Relaxed point defects in PdGe (Pnma)

Each is one defect in a periodic cell, named by the atoms that it adds and removes. Nearby atoms may have rearranged, and its site needn't be the most stable one. Unless it was free, the lattice is the bulk crystal's, which may come from another functional.

One interstitial Ne atom (Ge32NePd32), relaxed in r2SCAN with the lattice free:
65
Lattice="-5.8003 7.1777 6.2971 -5.8227 7.1769 -6.3167 -23.2604 14.3431 -0.0402" pbc="T T T"
Ge -27.244 20.599 -5.872
Ge -10.012 9.807 -5.813
Ge -15.601 13.404 -5.84
Ge -21.426 16.997 -5.82
Pd -14.526 11.532 -4.486
Pd -8.753 7.954 -4.365
Pd -20.363 15.199 -4.402
Pd -26.164 18.835 -4.437
Ge -10.484 11.542 -2.76
Ge -4.797 4.51 -2.709
Ge -10.56 8.046 -2.696
Ge -16.3 15.195 -2.68
Ge -22.135 18.865 -2.746
Ge -27.969 22.415 -2.705
Pd -14.775 13.089 -2.117
Pd -26.221 20.685 -2.069
Pd -20.337 16.986 -2.023
Pd -8.748 9.806 -1.929
Pd -11.635 9.838 -1.25
Pd -11.48 13.185 -1.295
Pd -17.493 13.386 -1.266
Pd -17.487 16.978 -1.31
Pd -23.153 17.097 -1.324
Pd -23.23 20.653 -1.263
Pd -5.839 6.293 -1.225
Pd -29.08 24.143 -1.157
Ge -19.258 15.177 -0.573
Ge -25.085 19.085 -0.609
Ge -7.644 8.022 -0.471
Ge -13.426 11.67 -0.54
Ge -24.962 16.698 0.326
Ge -15.589 13.373 0.396
Ge -21.363 16.96 0.373
Ge -27.265 20.609 0.449
Ge -9.792 9.826 0.495
Pd -23.244 18.829 1.125
Pd -5.796 4.474 1.172
Pd -11.582 8.047 1.166
Pd -17.405 11.631 1.172
Pd -11.604 11.611 1.172
Pd -17.427 15.149 1.152
Pd -23.165 15.193 1.215
Pd -29.068 22.358 1.195
Pd -8.673 8.023 1.948
Pd -14.49 11.599 1.908
Pd -20.303 15.234 1.876
Pd -26.101 18.772 1.86
Ge -12.696 9.804 2.595
Ge -18.518 13.405 2.603
Ge -12.705 13.419 2.605
Ge -18.512 16.993 2.608
Ge -24.305 20.632 2.597
Ge -30.171 24.197 2.621
Ge -6.936 6.17 2.671
Ge -24.265 16.999 2.809
Ge -22.258 18.686 3.528
Ge -27.989 22.328 3.632
Pd -8.788 10.109 4.328
Pd -14.521 13.426 4.327
Pd -20.362 17.053 4.315
Pd -26.122 20.566 4.27
Ne -7.597 7.734 5.015
Ge -13.422 11.627 5.736
Ge -19.261 15.275 5.773
Ge -25.073 18.801 5.789
